Relaxed structures: monolayer ZrSe3 on Y(0001)

The learned potential PET-MAD placed the sheet on the contact. DFT then relaxed the sheet and the contact's outer planes.

The sheet on a slab of the contact (Se54Y80Zr18), relaxed in r2SCAN+rVV10:
152
Lattice="11.2832 5.4483 0 -11.2832 10.8965 0 0 0 34.0793" pbc="T T F"
Y 0 0 6.984
Y 5.642 2.724 6.984
Y 2.116 3.065 6.984
Y -1.41 3.405 6.984
Y 7.757 5.789 6.984
Y 4.231 6.129 6.984
Y 0.705 6.47 6.984
Y -2.821 6.81 6.984
Y -6.347 7.151 6.984
Y 6.347 9.194 6.984
Y 2.821 9.534 6.984
Y -0.705 9.875 6.984
Y -4.231 10.216 6.984
Y -7.757 10.556 6.984
Y 1.41 12.94 6.984
Y -2.116 13.28 6.984
Y 1.881 0.908 9.79
Y 7.522 3.632 9.79
Y 3.996 3.973 9.79
Y 0.47 4.313 9.79
Y -3.056 4.654 9.79
Y 9.638 6.697 9.79
Y 6.112 7.037 9.79
Y 2.586 7.378 9.79
Y -0.94 7.718 9.79
Y -4.466 8.059 9.79
Y -7.992 8.399 9.79
Y 4.701 10.443 9.79
Y 1.175 10.783 9.79
Y -2.351 11.123 9.79
Y -5.877 11.464 9.79
Y -0.235 14.188 9.79
Y 0 0 12.66
Y 5.642 2.724 12.66
Y 2.116 3.065 12.66
Y -1.41 3.405 12.66
Y 7.757 5.789 12.66
Y 4.231 6.129 12.66
Y 0.705 6.47 12.66
Y -2.821 6.81 12.66
Y -6.347 7.151 12.66
Y 6.347 9.194 12.66
Y 2.821 9.534 12.66
Y -0.705 9.875 12.66
Y -4.231 10.216 12.66
Y -7.757 10.556 12.66
Y 1.41 12.94 12.66
Y -2.116 13.28 12.66
Y 1.881 0.908 15.49
Y 7.522 3.632 15.49
Y 3.996 3.973 15.49
Y 0.47 4.313 15.49
Y -3.056 4.654 15.49
Y 9.638 6.697 15.49
Y 6.112 7.037 15.49
Y 2.586 7.378 15.49
Y -0.94 7.718 15.49
Y -4.466 8.059 15.49
Y -7.992 8.399 15.49
Y 4.701 10.443 15.49
Y 1.175 10.783 15.49
Y -2.351 11.123 15.49
Y -5.877 11.464 15.49
Y -0.235 14.188 15.49
Y 6.393 9.296 17.986
Y 2.744 9.458 18.102
Y -0.938 9.666 18.23
Y -1.067 3.234 18.337
Y -2.041 12.898 18.312
Y -4.551 10.256 18.424
Y -0.404 16.046 18.395
Y 2.493 2.89 18.53
Y -8.155 10.367 18.471
Y -5.194 13.829 18.539
Y 7.847 6.374 18.774
Y 1.221 12.515 18.75
Y 0.837 6.549 18.93
Y 4.447 6.493 18.88
Y -2.835 6.617 18.945
Y -6.511 6.848 18.87
Se -3.096 3.829 20.029
Se 4.623 9.242 20.041
Se -2.859 14.867 19.959
Se -2.808 9.164 20.146
Se 0.935 9.21 20.108
Se 0.764 4.049 20.206
Se 4.375 4.036 20.218
Se -6.426 9.255 20.184
Se 1.142 14.8 20.188
Se -1.07 1.266 20.681
Se -0.881 12.019 20.738
Se -4.676 12.108 20.707
Se -8.511 12.071 20.804
Se 2.861 11.932 20.948
Se -4.734 6.477 21.038
Se -1.011 6.542 21.081
Se 2.711 6.63 21.096
Se 6.385 6.573 21.071
Zr 4.665 2.374 22.347
Zr -2.787 13.287 22.301
Zr 0.879 2.367 22.351
Zr 8.356 7.804 22.416
Zr 0.973 13.248 22.392
Zr -6.592 7.808 22.453
Zr -2.887 7.805 22.499
Zr 0.851 7.834 22.537
Zr 4.59 7.855 22.531
Se 8.428 4.959 23.282
Se -10.43 10.422 23.287
Se -6.627 10.429 23.311
Se -2.84 10.417 23.303
Se -2.865 4.92 23.404
Se 0.879 4.936 23.425
Se 4.635 4.939 23.426
Se 0.885 10.416 23.368
Se 4.648 10.405 23.433
Se -4.693 13.119 24.229
Se -0.985 2.204 24.286
Se 2.772 2.227 24.274
Se -0.978 13.113 24.262
Se -1.018 7.649 24.439
Se -4.765 7.658 24.419
Se 6.534 7.656 24.401
Se 2.777 13.12 24.366
Se 2.739 7.657 24.466
Zr -8.559 10.372 25.314
Zr -4.708 10.364 25.332
Zr -4.709 4.883 25.45
Zr 2.732 4.883 25.438
Zr 6.589 4.89 25.368
Zr -1.005 10.349 25.424
Zr 2.719 10.35 25.436
Zr -0.986 15.802 25.371
Zr -0.992 4.878 25.475
Se 0.9 0.76 26.866
Se 8.438 6.195 26.889
Se -2.902 9.089 26.919
Se -6.646 9.238 26.937
Se -6.637 11.581 26.879
Se -2.891 11.676 26.877
Se 0.859 11.667 26.923
Se -2.849 14.487 26.863
Se 0.891 14.531 26.867
Se -2.863 3.579 26.962
Se 0.898 3.585 26.958
Se 4.691 3.716 27
Se 4.687 6.064 26.981
Se -2.879 6.182 26.974
Se 0.889 6.169 26.981
Se 0.863 9.093 26.968
Se 4.637 9.195 27.046
Se 4.638 11.544 27.011
